Relaxed crystal structures

RbYbBr3 (P4/mbm), relaxed in r2SCAN+rVV10:
{"group": "P4/mbm", "cell": {"a": 7.751, "c": 5.729}, "sites": [["Yb", "2a", 0, 0, 0], ["Rb", "2c", 0, 0.5, 0.5], ["Br", "2b", 0, 0, 0.5], ["Br", "4g", 0.1825, 0.6825, 0]]}

RbCdF3 (P4/mbm), relaxed in r2SCAN+rVV10:
{"group": "P4/mbm", "cell": {"a": 6.178, "c": 4.42}, "sites": [["Cd", "2a", 0, 0, 0], ["Rb", "2c", 0, 0.5, 0.5], ["F", "2b", 0, 0, 0.5], ["F", "4g", 0.2181, 0.7181, 0]]}

RbHfO2F (Pmma), relaxed in r2SCAN+rVV10:
{"group": "Pmma", "cell": {"a": 5.975, "b": 4.039, "c": 6.04}, "sites": [["Hf", "2e", 0.25, 0, 0.2812], ["Rb", "2f", 0.25, 0.5, 0.7637], ["F", "2a", 0, 0, 0], ["O", "2c", 0, 0, 0.5], ["O", "2f", 0.25, 0.5, 0.2325]]}

RbTl4F5 (I4/m), relaxed in r2SCAN+rVV10:
{"group": "I4/m", "cell": {"a": 8.753, "c": 5.532}, "sites": [["Rb", "2a", 0, 0, 0], ["Tl", "8h", 0.2003, 0.4016, 0], ["F", "2b", 0, 0, 0.5], ["F", "8h", 0.3061, 0.0935, 0]]}

RbLuOF2 (P4/mmm), relaxed in r2SCAN+rVV10:
{"group": "P4/mmm", "cell": {"a": 4.4, "c": 4.258}, "sites": [["Lu", "1a", 0, 0, 0], ["Rb", "1d", 0.5, 0.5, 0.5], ["O", "1b", 0, 0, 0.5], ["F", "2f", 0, 0.5, 0]]}

RbLuOF2 (Pmma), no spin, relaxed in r2SCAN+rVV10:
{"group": "Pmma", "cell": {"a": 6.151, "b": 4.335, "c": 6.193}, "sites": [["Lu", "2e", 0.25, 0, 0.2767], ["Rb", "2f", 0.25, 0.5, 0.7527], ["F", "2a", 0, 0, 0], ["O", "2c", 0, 0, 0.5], ["F", "2f", 0.25, 0.5, 0.2207]]}

RbLa3O4F2 (P-3m1), relaxed in r2SCAN+rVV10:
{"group": "P-3m1", "cell": {"a": 4.018, "c": 12.535}, "sites": [["La", "1a", 0, 0, 0], ["Rb", "1b", 0, 0, 0.5], ["La", "2d", "1/3", "2/3", 0.2474], ["O", "2d", "1/3", "2/3", 0.0726], ["O", "2c", 0, 0, 0.2201], ["F", "2d", "1/3", "2/3", 0.6226]]}

RbLaHf2O6 (P4/mmm), relaxed in r2SCAN+rVV10:
{"group": "P4/mmm", "cell": {"a": 4.099, "c": 8.259}, "sites": [["La", "1a", 0, 0, 0], ["Rb", "1b", 0, 0, 0.5], ["Hf", "2h", 0.5, 0.5, 0.2517], ["O", "1c", 0.5, 0.5, 0], ["O", "1d", 0.5, 0.5, 0.5], ["O", "4i", 0, 0.5, 0.2171]]}

RbLaHf2O6 (R3), no spin, relaxed in r2SCAN+rVV10:
{"group": "R3", "cell": {"a": 5.801, "c": 14.295}, "sites": [["La", "3a", 0, 0, 0.015], ["Rb", "3a", 0, 0, 0.5002], ["Hf", "3a", 0, 0, 0.2505], ["Hf", "3a", 0, 0, 0.7497], ["O", "9b", 0.4186, 0.0005, -0.0032], ["O", "9b", 0.5338, 0.0102, 0.4925]]}

RbLaHf2O6 (Amm2), no spin, relaxed in r2SCAN+rVV10:
{"group": "Amm2", "cell": {"a": 8.259, "b": 5.797, "c": 5.811}, "sites": [["La", "2a", 0, 0, 0.04], ["Rb", "2b", 0.5, 0, 0.0144], ["Hf", "4c", 0.252, 0, 0.5165], ["O", "2a", 0, 0, 0.4976], ["O", "2b", 0.5, 0, 0.5123], ["O", "8f", 0.2178, 0.2482, 0.2608]]}

RbLaHf2O6 (Cmmm), no spin, relaxed in r2SCAN+rVV10:
{"group": "Cmmm", "cell": {"a": 8.248, "b": 8.267, "c": 4.093}, "sites": [["La", "2d", 0, 0, 0.5], ["Rb", "2c", 0.5, 0, 0.5], ["Hf", "4e", 0.25, 0.25, 0], ["O", "4f", 0.25, 0.25, 0.5], ["O", "4g", 0.2114, 0, 0], ["O", "4i", 0, 0.2498, 0]]}

RbLa3O4Br2 (P4/mmm), relaxed in r2SCAN:
{"group": "P4/mmm", "cell": {"a": 4.105, "c": 13.665}, "sites": [["La", "1a", 0, 0, 0], ["Rb", "1d", 0.5, 0.5, 0.5], ["La", "2h", 0.5, 0.5, 0.1837], ["O", "4i", 0, 0.5, 0.1086], ["Br", "2g", 0, 0, 0.3468]]}

RbAgTa2O6 (R3), relaxed in r2SCAN:
{"group": "R3", "cell": {"a": 5.425, "c": 19.552}, "sites": [["Rb", "3a", 0, 0, 0.36], ["Ag", "3a", 0, 0, 0.5881], ["Ta", "3a", 0, 0, 0.1666], ["Ta", "3a", 0, 0, 0.8433], ["O", "9b", 0.3292, 0.0726, 0.2322], ["O", "9b", 0.671, 0.9267, 0.7829]]}

RbTaO3 (R-3), relaxed in r2SCAN+rVV10:
{"group": "R-3", "cell": {"a": 5.468, "c": 18.601}, "sites": [["Rb", "6c", 0, 0, 0.3641], ["Ta", "6c", 0, 0, 0.1599], ["O", "18f", 0.3277, 0.1015, 0.2296]]}
